Relaxed structures: amorphous SiO2/HfO2 with an oxide layer of 75% Nd and 25% Nb

Each slab has the added oxide between SiO2 below and HfO2 above. Learned potentials melted, quenched and relaxed it. DFT then relaxed only its middle, for up to 12 steps.

A slab (Hf24Nb2Nd6O110Si24), relaxed in r2SCAN:
166
Lattice="10.5 0 0 0 10.5 0 0 0 30" pbc="T T F"
O 6.931 1.698 5.401
O 6.355 4.455 5.63
O 7.755 9.486 5.625
O 8.863 3.273 5.75
O 6.727 7.056 5.9
Si 7.271 3.165 6.045
O 9.401 7.14 5.987
Si 6.895 0.259 6.202
O 0.881 2.665 6.237
O 5.298 10.439 6.204
O 4.234 6.1 6.315
Si 8.002 7.991 6.286
Si 5.842 5.8 6.445
O 1.516 6.285 6.453
O 3.029 1.208 6.822
O 3.01 3.944 6.845
Si 10.006 3.238 6.887
Si 2.876 5.554 7.038
Si 10.464 6.344 6.994
Si 2.219 2.569 7.156
O 10.113 4.796 7.332
Si 4.367 0.51 7.408
O 7.133 3.147 7.657
O 7.339 0.576 7.761
O 8.03 8.326 7.871
O 6.109 5.636 8.033
O 9.803 2.257 8.205
O 5.075 1.674 8.31
O 10.271 7.116 8.418
O 4.183 9.731 8.37
Si 6.678 1.872 8.528
O 2.779 5.827 8.638
O 1.797 2.549 8.736
Si 8.895 7.682 9.076
O 1.522 10.373 9.303
Si 6.324 6.295 9.499
O 5.438 7.658 9.483
Si 9.203 2.605 9.714
O 7.92 6.532 9.677
Si 4.972 9.171 9.712
O 7.646 2.074 9.848
Si 1.328 1.427 9.864
Si 2.652 5.265 10.119
O 8.972 8.895 10.129
O 3.666 4.019 10.234
O 9.277 4.132 10.276
O 6.314 9.986 10.264
O 10.366 1.778 10.533
O 1.24 4.703 10.649
O 5.847 5.346 10.706
Si 2.253 9.89 10.725
O 3.779 9.366 10.796
O 3.149 6.512 11.055
Si 7.718 9.38 11.066
O 2.174 0.985 11.254
Si 4.849 4.218 11.318
Si 10.281 4.916 11.324
O 10.192 6.562 11.501
O 1.356 8.789 11.477
O 5.553 2.865 11.629
O 8.299 0.125 11.905
O 7.145 8.239 12.004
Si 0.626 7.631 12.376
Nd 6.335 1.148 12.675
O 4.019 4.803 12.686
Si 3.322 6.36 12.675
O 10.056 4.288 12.794
O 1.771 6.709 13.165
O 10.183 8.418 13.385
O 7.345 5.062 13.451
Nd 9.811 0.628 13.629
O 8.176 2.285 13.56
O 4.322 7.098 13.653
O 4.57 10.345 13.721
Nd 8.046 7.417 13.865
Nb 8.682 4.027 14.216
O 5.313 2.295 14.545
O 8.184 9.897 14.667
Nd 5.272 4.748 14.846
Nb 4.328 0.862 15.181
O 9.31 5.569 15.332
O 2.478 1.079 15.358
O 9.917 2.766 15.409
O 6.417 6.756 15.579
Nd 4.264 7.886 15.85
O 10.469 10.272 15.844
O 7.291 4.021 15.87
O 9.129 7.949 16.091
Si 9 9.57 16.057
O 3.233 5.717 16.193
O 5.19 10.149 16.365
Nd 0.78 6.572 16.617
O 4.854 3.6 16.908
O 2.482 9.081 16.93
Si 10.236 3.108 16.961
O 0.943 4.228 17.029
Hf 7.936 6.242 16.967
Hf 1.522 0.454 17.085
O 8.284 10.172 17.345
Hf 6.7 3.321 17.639
Hf 3.102 4.199 17.726
O 8.83 3.351 17.83
O 0.124 1.803 17.884
O 2.775 2.022 17.911
O 7.12 7.713 18.044
Hf 6.475 9.676 17.975
O 9.599 6.344 18.147
O 4.786 8.191 18.176
O 6.259 1.454 18.272
O 6.828 5.194 18.422
O 2.066 6.957 18.547
O 4.263 5.398 19.041
Hf 3.013 8.809 19.008
O 1.593 10.323 19.025
Hf 5.792 6.786 19.471
O 2.194 4.054 19.557
O 4.009 10.485 19.679
Hf 9.448 2.529 19.787
Hf 2.502 1.578 19.906
O 6.564 9.751 19.883
O 9.625 4.377 20.107
Hf 2.487 5.899 20.228
Hf 9.389 6.277 20.183
Hf 5.805 1.03 20.259
O 7.608 2.159 20.54
O 3.95 7.466 20.54
O 0.652 2.027 20.646
O 7.551 7.019 20.58
O 4.22 2.298 20.672
O 0.677 7.02 20.674
O 2.37 0.832 22.317
O 5.872 0.832 22.317
O 9.368 0.826 22.314
O 2.364 6.08 22.315
O 5.87 6.083 22.312
O 9.373 6.076 22.313
O 2.37 3.357 22.506
O 5.87 3.358 22.503
O 9.37 3.352 22.509
O 2.37 8.607 22.507
O 5.869 8.609 22.504
O 9.371 8.603 22.506
Hf 0.62 2.238 22.798
Hf 4.12 2.241 22.798
Hf 7.618 2.239 22.799
Hf 0.619 7.487 22.799
Hf 4.118 7.492 22.796
Hf 7.619 7.49 22.794
Hf 2.369 4.824 23.897
Hf 5.87 4.825 23.894
Hf 9.37 4.824 23.898
Hf 2.37 10.074 23.899
Hf 5.871 10.075 23.898
Hf 9.37 10.072 23.898
O 0.618 0.864 24.269
O 4.12 0.866 24.269
O 7.62 0.866 24.273
O 0.621 3.673 24.324
O 4.12 3.675 24.324
O 7.617 3.676 24.324
O 0.617 6.114 24.274
O 4.118 6.116 24.265
O 7.619 6.117 24.265
O 0.62 8.923 24.325
O 4.121 8.924 24.325
O 7.619 8.924 24.321

A slab (Hf24Nb2Nd6O110Si24), relaxed in r2SCAN:
166
Lattice="10.5 0 0 0 10.5 0 0 0 30" pbc="T T F"
O 0.493 5.216 5.37
O 2.573 7.153 5.558
O 10.473 7.84 5.813
O 10.097 2.412 5.973
Si 1.056 6.641 5.995
O 5.292 7.533 6.077
O 3.752 9.564 6.11
O 7.954 8.522 6.223
Si 0.107 3.94 6.362
O 7.368 5.939 6.437
Si 3.743 7.962 6.41
O 5.491 1.182 6.576
Si 6.806 7.455 6.693
O 10.063 10.273 6.7
O 2.925 1.389 6.849
Si 9.496 8.738 6.765
Si 4.159 0.345 7.002
O 8.011 1.134 7.11
Si 9.605 1.288 7.082
O 1.523 3.655 7.066
O 6.892 3.44 7.23
O 9.396 4.462 7.299
Si 6.64 1.864 7.507
Si 7.82 4.749 7.463
O 1.114 6.364 7.587
Si 2.595 2.684 7.739
O 3.295 7.754 7.974
O 3.906 3.559 8.058
O 6.683 7.696 8.305
O 9.544 8.254 8.326
O 5.128 5.672 8.526
O 4.412 10.347 8.538
O 10.08 1.79 8.575
Si 2.109 6.927 8.719
O 7.615 5.301 8.981
O 6.284 1.548 9.073
O 2.072 2.208 9.175
Si 4.027 4.717 9.179
Si 6.416 6.373 9.189
O 2.717 5.642 9.508
O 0.765 10.26 9.452
Si 0.737 1.383 9.606
Si 10.452 8.848 9.578
Si 5.523 0.229 9.711
O 1.151 7.745 9.764
O 6.797 9.784 10.172
O 4.542 4.171 10.607
O 6.202 6.734 10.72
O 9.355 9.065 10.751
O 4.585 0.316 11.012
O 0.422 2.081 11.033
Si 7.92 9.576 11.345
O 3.152 8.556 11.736
O 2.079 0.456 11.889
Si 3.462 10.092 11.961
O 2.956 2.876 12.135
Si 1.616 1.978 12.175
Si 4.448 3.598 12.159
Si 6.503 7.028 12.258
O 8.009 0.287 12.386
O 7.491 8.328 12.361
O 5.748 2.756 12.549
Nd 2.872 6.706 13.041
O 7.072 5.757 13.103
O 5.205 7.405 13.145
O 4.306 4.825 13.235
Nd 7.876 2.434 13.251
O 0.772 2.321 13.493
O 3.994 10.419 13.483
O 1.588 4.702 14.303
Si 0.568 3.495 14.642
O 1.644 7.936 14.621
O 1.548 0.035 14.679
O 9.439 3.597 14.715
Nb 5.819 5.985 14.664
Nd 7.528 9.496 14.731
Si 3.151 0.19 14.831
O 9.696 9.221 14.945
O 7.911 1.204 15.086
O 3.961 6.516 15.243
Si 0.748 9.199 15.2
O 3.653 1.564 15.55
O 6.854 7.143 15.629
O 5.736 4.612 15.848
O 3.737 9.603 15.915
Nd 3.218 4.122 15.996
O 1.021 2.886 16.114
Hf 2.786 7.677 16.417
Nd 9.258 2.113 16.701
O 1.179 9.055 16.779
O 6.208 9.872 16.769
O 1.944 5.953 16.919
Nb 4.783 0.612 17.035
O 5.775 2.119 16.97
Nd 6.993 5.891 17.912
O 8.201 3.635 18.135
O 3.021 0.724 18.298
O 8.24 7.928 18.325
O 8.058 0.738 18.444
O 2.875 3.917 18.4
O 3.01 8.003 18.37
O 0.304 0.743 18.524
O 5.609 7.662 18.602
O 0.297 4.025 18.672
O 5.619 4.153 18.734
O 0.45 7.561 18.843
Hf 6.847 9.305 18.84
O 5.507 0.551 18.887
Hf 6.693 2.412 18.944
Hf 1.434 5.738 18.866
Hf 1.455 9.392 18.878
Hf 1.585 2.374 18.965
O 8.263 5.812 19.887
Hf 9.325 0.649 20.127
Hf 9.311 4.104 20.114
Hf 4.212 4.207 20.133
O 2.946 5.914 20.104
Hf 4.251 7.619 20.107
Hf 9.322 7.599 20.066
Hf 4.02 0.6 20.266
O 2.897 2.333 20.432
O 8.153 2.404 20.424
O 8.182 9.411 20.375
O 2.864 9.454 20.356
O 0.184 9.472 20.51
O 0.223 2.327 20.572
O 5.422 2.396 20.605
O 0.174 5.777 20.609
O 5.459 9.319 20.597
O 5.349 5.91 20.667
O 4.277 0.627 22.266
O 9.527 0.625 22.262
O 4.277 4.131 22.268
O 9.529 4.126 22.258
O 4.276 7.627 22.268
O 9.526 7.625 22.259
O 1.557 0.624 22.465
O 6.807 0.624 22.452
O 1.558 4.123 22.462
O 6.807 4.124 22.453
O 1.557 7.626 22.463
O 6.804 7.622 22.46
Hf 0.444 2.373 22.747
Hf 5.692 2.373 22.743
Hf 0.445 5.874 22.744
Hf 0.443 9.373 22.747
Hf 5.692 9.374 22.746
Hf 5.69 5.871 22.751
Hf 8.278 0.621 23.844
Hf 8.28 4.121 23.843
Hf 8.281 7.62 23.845
Hf 3.031 0.624 23.853
Hf 3.03 4.123 23.854
Hf 3.03 7.624 23.855
O 4.327 2.377 24.22
O 9.575 2.376 24.218
O 4.327 5.874 24.23
O 9.576 5.871 24.215
O 4.329 9.376 24.224
O 9.576 9.37 24.218
O 1.884 2.374 24.279
O 7.134 2.371 24.267
O 1.884 5.874 24.274
O 7.135 5.87 24.273
O 1.885 9.374 24.278
O 7.135 9.375 24.267

A slab (Hf24Nb2Nd6O110Si24), relaxed in r2SCAN:
166
Lattice="10.5 0 0 0 10.5 0 0 0 30" pbc="T T F"
O 1.396 0.926 5.487
O 4.021 1.155 5.529
O 2.792 8.955 5.534
O 6.609 2.054 5.682
O 0.823 3.657 5.792
Si 2.76 0.124 5.947
O 9.337 1.757 5.934
O 4.261 6.503 5.984
O 4.731 3.863 6.057
Si 0.438 2.083 6.177
Si 5.057 2.26 6.215
O 1.676 6.366 6.381
Si 2.963 7.455 6.365
O 9.622 5.495 6.594
Si 7.914 2.068 6.688
Si 0.707 5.04 6.731
Si 5.08 5.308 6.782
O 6.716 5.609 6.795
O 8.079 3.522 7.392
Si 8.201 5.135 7.364
O 2.84 0.066 7.566
O 0.707 1.94 7.759
O 5.08 1.998 7.828
O 3.342 8.028 7.842
O 7.493 1.018 7.878
O 5.368 9.921 8.141
O 1.086 4.467 8.243
O 4.499 5.243 8.311
Si 3.788 9.513 8.335
Si 6.01 0.874 8.557
O 8.447 5.785 8.821
Si 0.792 3.009 8.962
O 9.8 3.122 9.646
Si 4.801 5.635 9.852
O 3.417 9.487 9.912
O 6.097 1.088 10.141
O 1.767 2.507 10.133
O 4.507 7.162 10.206
O 6.363 5.378 10.296
Si 7.902 5.86 10.325
O 3.851 4.632 10.665
O 8.079 7.325 11.003
Si 3.602 8.268 10.988
Si 9.244 3.258 11.146
O 8.739 4.83 11.338
O 2.17 7.531 11.363
O 9.368 9.923 11.44
Si 6.412 1.72 11.601
O 7.967 2.35 11.555
Si 1.568 2.284 11.734
O 5.277 2.828 11.898
Si 8.929 8.48 11.873
O 10.489 2.732 12.103
Si 4.067 3.903 12.082
O 1.874 0.761 12.173
O 4.299 8.795 12.303
O 10.185 7.511 12.388
O 2.637 3.235 12.477
Si 1.29 7.554 12.716
O 6.561 0.641 12.767
O 4.476 5.065 13.142
O 8.03 8.673 13.241
Nd 8.862 0.524 13.502
O 1.724 8.882 13.535
Si 1.93 10.498 13.635
O 1.482 6.245 13.681
Nd 8.1 6.249 13.751
Nd 5.599 9.315 13.979
O 6.817 4.496 14.299
O 3.317 0.314 14.441
O 0.581 0.53 14.355
Si 5.24 4.599 14.517
O 6.15 7.145 14.504
O 4.524 3.099 14.616
O 9.918 4.778 14.666
O 8.636 2.312 15.108
Si 0.763 5.695 15.069
O 5.773 0.511 15.621
Si 9.362 3.614 15.749
Nb 4.219 1.689 15.759
O 1.917 4.962 15.936
O 4.856 5.45 15.867
O 0.352 6.995 15.911
O 8.116 6.804 15.999
O 8.57 10.282 15.961
O 0.22 3.127 16.486
Nb 6.302 6.801 16.459
Nd 2.92 7.075 16.512
O 5.036 8.268 16.514
Nd 0.411 0.835 16.624
O 2.58 2.048 16.622
Hf 7.38 1.311 16.789
O 8.431 4.17 16.916
O 1.718 9.087 16.886
O 5.34 2.529 17.049
Nd 9.338 8.324 17.253
Hf 1.861 3.773 17.798
O 9.037 1.513 17.968
O 6.999 7.961 18.046
O 6.326 5.554 18.133
O 3.308 5.314 18.234
O 6.678 0.209 18.323
O 0.244 4.983 18.444
O 3.709 10.485 18.476
O 3.61 7.912 18.627
O 0.105 9.988 18.581
O 7.147 2.945 18.743
Hf 9.204 3.514 18.733
Hf 5.367 9.106 18.729
Hf 5.271 3.77 18.783
Hf 2.024 9.273 18.818
O 0.675 2.454 18.955
O 3.35 2.892 18.984
O 9.054 7.353 19.376
Hf 7.147 6.538 19.758
O 1.496 7.588 19.802
Hf 10.313 0.909 20.03
Hf 0.075 6.179 20.047
Hf 3.5 6.346 20.001
Hf 3.733 1.234 20.068
Hf 7.168 1.291 20.067
O 5.53 7.652 20.154
O 5.387 2.362 20.305
O 8.732 5.025 20.331
O 1.846 0.135 20.445
O 8.915 2.358 20.429
O 5.171 5.087 20.407
O 5.308 10.32 20.48
O 8.656 10.32 20.518
O 1.884 5.142 20.555
O 0.037 1.006 22.134
O 3.547 1.006 22.136
O 7.037 1.007 22.136
O 0.041 6.258 22.133
O 3.545 6.255 22.135
O 7.039 6.257 22.135
O 0.041 3.727 22.323
O 3.543 3.725 22.325
O 7.045 3.727 22.326
O 0.037 8.978 22.337
O 3.541 8.977 22.334
O 7.035 8.976 22.335
Hf 1.793 4.841 22.611
Hf 5.293 4.843 22.611
Hf 8.793 4.841 22.613
Hf 1.789 10.089 22.618
Hf 5.289 10.094 22.623
Hf 8.786 10.09 22.62
Hf 0.039 2.254 23.717
Hf 3.541 2.255 23.718
Hf 7.041 2.255 23.72
Hf 0.038 7.5 23.723
Hf 3.539 7.501 23.723
Hf 7.036 7.501 23.724
O 1.789 0.955 24.09
O 5.29 0.958 24.099
O 8.786 0.955 24.093
O 1.79 3.397 24.136
O 5.292 3.401 24.138
O 8.794 3.399 24.142
O 1.789 6.201 24.089
O 5.29 6.204 24.093
O 8.79 6.204 24.091
O 1.789 8.644 24.146
O 8.785 8.645 24.147
O 5.286 8.648 24.152

A slab (Hf24Nb2Nd6O110Si24), relaxed in r2SCAN:
166
Lattice="10.5 0 0 0 10.5 0 0 0 29" pbc="T T F"
O 1.267 0.123 5.061
O 2.345 2.781 5.233
O 0.49 7.967 5.166
O 6.557 0.323 5.256
O 9.202 10.196 5.302
O 3.813 0.568 5.373
O 9.549 5.747 5.554
Si 0.176 9.542 5.633
Si 2.338 1.19 5.691
O 1.743 5.409 5.719
O 5.148 8.707 5.662
O 7.135 4.186 5.879
O 4.388 4.452 5.947
Si 5.132 10.328 5.919
Si 0.481 6.482 5.952
O 7.004 6.656 5.975
Si 2.765 4.144 6.088
Si 7.849 10.387 6.187
Si 8.097 5.47 6.255
Si 6.256 7.944 6.594
Si 5.749 4.013 6.77
O 7.51 8.94 6.857
O 0.181 9.492 7.248
O 1.971 1.234 7.274
O 5.652 2.505 7.324
O 7.8 0.941 7.448
O 5.297 0.058 7.544
O 0.517 6.892 7.526
O 2.685 3.723 7.659
O 8.501 5.274 7.83
O 5.387 7.601 7.924
Si 6.307 1.23 8.096
O 5.978 4.854 8.16
Si 0.326 8.301 8.316
Si 2.272 2.344 8.404
Si 5.69 6.298 8.932
O 0.815 2.614 9.011
Nd 9.327 1.829 9.209
O 1.56 8.914 9.202
Si 8.12 4.995 9.364
O 9.598 7.978 9.362
O 7.872 3.443 9.526
O 6.593 0.979 9.669
O 3.215 2.129 9.722
O 7.091 6.239 9.776
O 4.405 6.255 9.9
O 9.536 5.315 10.13
Si 9.958 6.831 10.503
O 1.101 6.861 10.551
Si 1.62 8.441 10.765
O 8.806 0.989 11.144
O 2.819 4.475 11.122
Si 2.83 2.802 11.189
Si 7.18 0.897 11.311
Si 4.164 5.415 11.263
O 3.068 8.399 11.449
O 5.418 4.45 11.466
O 0.619 9.256 11.738
O 1.377 2.553 11.824
O 6.723 2.329 11.905
O 9.557 6.9 12.038
O 4.031 2.383 12.199
O 6.686 10.258 12.305
Si 5.465 3.141 12.445
O 3.993 6.294 12.607
Nd 0.559 4.859 12.725
Si 3.052 7.598 12.885
Nd 0.174 1.145 13.195
O 1.565 7.069 13.254
O 9.155 10.016 13.301
O 9.393 3.211 13.441
Hf 10.258 8.301 13.445
O 5.743 3.533 13.964
O 8.174 7.927 13.958
O 3.67 8.541 13.988
O 7.462 5.268 14.294
Nb 7.506 9.907 14.289
O 7.3 1.439 14.543
Nb 7.814 3.286 14.604
O 0.813 9.543 14.622
O 1.593 4.258 14.702
O 9.934 6.246 14.715
Si 8.28 6.56 14.829
O 1.705 1.612 14.993
O 5.785 9.374 15.136
Si 4.319 8.745 15.455
Si 2.197 3.015 15.71
O 8.216 10.03 15.917
O 3.783 3.173 15.977
O 9.078 3.604 16.019
Nd 5.262 5.101 16.041
O 6.649 3.372 16.326
Hf 0.183 4.93 16.301
O 7.755 6.905 16.261
O 4.147 7.335 16.266
O 3.604 9.956 16.252
Hf 1.362 10.47 16.31
Nd 5.588 1.313 16.538
O 1.196 3.342 16.964
O 10.315 0.712 17.173
O 2.467 1.157 17.638
O 1.358 5.913 17.607
O 7.63 1.631 17.802
O 9.424 5.381 17.807
O 1.808 8.856 17.809
O 6.838 5.347 17.932
O 9.675 8.528 17.864
O 7.147 8.819 17.989
Hf 8.04 3.583 18.128
Hf 8.61 10.376 18.129
Hf 2.974 6.984 18.158
Hf 8.29 7.097 18.235
O 4.225 5.426 18.333
O 5.172 0.278 18.584
Hf 3.31 10.147 18.574
O 4.216 8.312 19.058
Nd 0.818 1.878 19.215
O 9.683 3.529 19.325
Hf 0.412 8.673 19.541
Hf 0.413 5.232 19.57
Hf 5.782 5.339 19.614
Hf 6.061 9.138 19.581
O 9.979 10.415 19.621
O 9.731 6.981 19.832
O 6.922 3.739 19.863
O 1.898 7.018 19.922
O 6.88 7.069 19.92
O 1.803 3.849 20.004
O 7.434 10.431 20.021
O 2.079 10.399 20.06
O 0.68 1.838 21.676
O 5.926 1.844 21.682
O 0.671 5.342 21.68
O 5.923 5.338 21.667
O 0.673 8.832 21.682
O 5.926 8.834 21.675
O 3.204 1.836 21.875
O 8.453 1.84 21.87
O 3.197 5.338 21.869
O 8.451 5.34 21.879
O 3.201 8.836 21.87
O 8.452 8.841 21.883
Hf 2.089 0.086 22.161
Hf 7.34 0.09 22.166
Hf 2.087 3.587 22.159
Hf 7.337 3.591 22.16
Hf 2.083 7.087 22.164
Hf 7.339 7.089 22.16
Hf 4.672 1.837 23.265
Hf 9.923 1.84 23.259
Hf 4.674 5.337 23.252
Hf 9.922 5.339 23.267
Hf 4.672 8.835 23.257
Hf 9.924 8.839 23.269
O 0.717 0.089 23.632
O 5.965 0.087 23.633
O 0.717 3.591 23.632
O 5.966 3.594 23.632
O 0.716 7.09 23.642
O 5.965 7.084 23.628
O 3.526 0.085 23.688
O 8.777 0.096 23.694
O 3.526 3.589 23.686
O 8.775 3.588 23.689
O 3.525 7.087 23.684
O 8.774 7.09 23.694

A slab (Hf24Nb2Nd6O110Si24), relaxed in r2SCAN:
166
Lattice="10.5 0 0 0 10.5 0 0 0 30" pbc="T T F"
O 7.506 3.908 5.319
O 5.923 6.235 5.509
O 10.264 2.8 5.597
Si 8.931 3.667 6.105
Si 6.281 4.722 6.08
O 3.517 6.931 6.138
O 1.143 0.468 6.227
O 2.437 2.69 6.233
O 4.933 3.802 6.152
O 5.306 8.948 6.151
O 4.754 1.205 6.445
O 9.44 5.187 6.415
Si 5.055 7.336 6.375
Si 0.943 2.064 6.512
O 1.452 8.335 6.633
Si 3.985 2.627 6.782
O 1.377 5.684 6.958
Si 2.263 7.018 7.141
Si 4.836 10.209 7.109
Si 1.723 9.815 7.212
O 8.547 2.899 7.488
O 3.308 9.922 7.537
O 6.855 5.044 7.57
Si 10.419 5.594 7.636
O 5.298 7.05 7.962
O 0.447 2.175 8.082
O 3.798 2.827 8.386
O 10.167 6.987 8.413
O 5.816 10.239 8.415
Si 6.586 6.3 8.554
O 7.691 7.498 8.619
O 1.031 9.946 8.633
Si 9.658 3 8.667
O 2.628 7.058 8.722
O 10.247 4.505 8.819
Si 9.044 7.535 9.472
O 9.479 9.032 9.842
Si 5.731 0.188 9.979
Si 3.865 2.564 9.957
Si 0.543 9.36 10.05
O 9.245 2.426 10.097
O 6.426 5.747 10.059
O 5.196 1.694 10.163
Si 2.531 7.076 10.322
O 2.468 1.872 10.473
O 1.299 8.054 10.591
O 7.18 0.171 10.715
O 4.066 3.898 10.838
O 4.708 9.768 10.794
O 8.7 6.744 10.852
O 2.14 5.656 10.951
O 3.866 7.437 11.132
Si 7.137 6.52 11.329
O 0.674 10.263 11.373
O 6.423 7.96 11.523
Si 9.363 2.754 11.66
Si 4.902 8.49 11.777
Si 3.043 4.655 11.851
Si 1.912 2.034 11.998
Si 7.484 0.485 12.269
O 0.128 1.837 12.305
O 7.968 2.105 12.318
O 1.836 3.622 12.277
O 9.388 4.182 12.266
O 6.945 5.662 12.643
O 8.873 10.27 12.721
Si 10.46 0.14 12.767
O 2.573 1.07 13.011
O 3.777 5.149 13.157
O 6.272 0.319 13.263
O 4.67 8.816 13.329
Hf 7.369 3.926 13.421
O 0.43 10.425 14.244
Si 5.627 9.708 14.384
O 5.854 3.252 14.451
Nd 0.351 4.716 14.495
O 8.575 4.372 14.756
O 2.381 3.31 14.91
O 6.887 8.863 14.903
Nb 3.859 4.831 15.15
Nd 2.456 1.107 15.28
O 9.917 6.607 15.418
O 4.638 10.48 15.438
O 5.318 5.861 15.511
O 2.408 5.964 15.485
Nd 8.925 9.877 15.795
O 7.634 1.198 15.94
Nd 7.708 6.295 16.189
Hf 6.288 2.527 16.332
O 0.577 1.546 16.739
O 4.361 3.587 16.677
O 7.345 4.044 16.895
O 0.462 4.401 16.866
O 0.448 9.04 16.906
Nd 0.94 6.735 17.105
O 7.959 8.377 17.32
Nb 0.599 2.914 17.918
O 8.864 5.668 18.443
O 5.963 2.514 18.455
O 2.465 2.762 18.475
O 2.784 5.452 18.499
O 2.381 0.206 18.59
O 9.275 2.831 18.608
Nd 4.118 9.299 18.585
O 9.344 0.173 18.668
Hf 4.161 3.92 18.717
O 5.855 5.228 18.728
Hf 0.652 9.588 18.783
O 6.137 10.29 18.781
Hf 7.612 3.98 18.897
O 1.953 8 18.998
Hf 7.893 9.243 19.076
O 9.803 8.231 19.538
O 4.346 7.629 20.019
O 0.662 2.466 20.077
Hf 5.928 1.277 20.206
Hf 2.46 1.437 20.228
Hf 2.55 6.452 20.179
Hf 9.274 6.472 20.22
O 7.379 7.67 20.184
Hf 9.356 1.472 20.278
O 4.219 2.526 20.285
Hf 5.854 6.395 20.334
O 7.583 2.522 20.436
O 0.643 5.692 20.573
O 0.685 0.024 20.722
O 4.146 0.011 20.655
O 4.127 5.152 20.735
O 7.659 5.161 20.728
O 7.731 0.019 20.786
O 2.406 1.175 22.385
O 5.907 1.179 22.385
O 9.407 1.174 22.386
O 2.405 6.422 22.369
O 5.903 6.426 22.368
O 9.409 6.423 22.372
O 2.406 3.893 22.57
O 5.908 3.897 22.572
O 9.41 3.893 22.568
O 2.405 9.148 22.576
O 9.405 9.147 22.576
O 5.907 9.151 22.58
Hf 7.66 5.009 22.849
Hf 0.658 5.01 22.851
Hf 4.156 5.009 22.85
Hf 0.656 10.262 22.868
Hf 4.156 10.261 22.867
Hf 7.657 10.263 22.869
Hf 2.407 2.425 23.967
Hf 5.908 2.427 23.967
Hf 9.409 2.427 23.966
Hf 2.405 7.668 23.958
Hf 5.905 7.669 23.958
Hf 9.406 7.671 23.959
O 0.66 1.128 24.344
O 4.157 1.127 24.343
O 7.657 1.13 24.344
O 0.659 6.373 24.328
O 4.155 6.372 24.326
O 7.654 6.375 24.322
O 0.656 3.572 24.386
O 4.156 3.57 24.383
O 7.66 3.572 24.382
O 0.654 8.815 24.389
O 4.154 8.813 24.387
O 7.657 8.815 24.391
